Relaxed crystal structures

TmCoGa5 (P4/mmm), relaxed in r2SCAN:
{"group": "P4/mmm", "cell": {"a": 4.157, "c": 6.699}, "sites": [["Tm", "1a", 0, 0, 0], ["Co", "1b", 0, 0, 0.5], ["Ga", "1c", 0.5, 0.5, 0], ["Ga", "4i", 0, 0.5, 0.3097]]}

TiIrGa5 (P4/mmm), relaxed in r2SCAN:
{"group": "P4/mmm", "cell": {"a": 4.17, "c": 6.504}, "sites": [["Ti", "1a", 0, 0, 0], ["Ir", "1b", 0, 0, 0.5], ["Ga", "1c", 0.5, 0.5, 0], ["Ga", "4i", 0, 0.5, 0.2852]]}

HfIrGa5 (P4/mmm), relaxed in r2SCAN:
{"group": "P4/mmm", "cell": {"a": 4.227, "c": 6.602}, "sites": [["Hf", "1a", 0, 0, 0], ["Ir", "1b", 0, 0, 0.5], ["Ga", "1c", 0.5, 0.5, 0], ["Ga", "4i", 0, 0.5, 0.2922]]}

ScCoGa4Ge (P4/mmm), relaxed in r2SCAN:
{"group": "P4/mmm", "cell": {"a": 4.111, "c": 6.614}, "sites": [["Sc", "1a", 0, 0, 0], ["Co", "1b", 0, 0, 0.5], ["Ge", "1c", 0.5, 0.5, 0], ["Ga", "4i", 0, 0.5, 0.3065]]}

Rh3Ga4 (P4/mmm), relaxed in BEEF-vdW:
{"group": "P4/mmm", "cell": {"a": 4.313, "c": 5.901}, "sites": [["Rh", "1a", 0, 0, 0], ["Rh", "1b", 0, 0, 0.5], ["Rh", "1c", 0.5, 0.5, 0], ["Ga", "4i", 0, 0.5, 0.2605]]}

Rh2PdGa4 (P4/mmm), relaxed in BEEF-vdW:
{"group": "P4/mmm", "cell": {"a": 4.376, "c": 5.886}, "sites": [["Rh", "1a", 0, 0, 0], ["Rh", "1b", 0, 0, 0.5], ["Pd", "1c", 0.5, 0.5, 0], ["Ga", "4i", 0, 0.5, 0.2636]]}
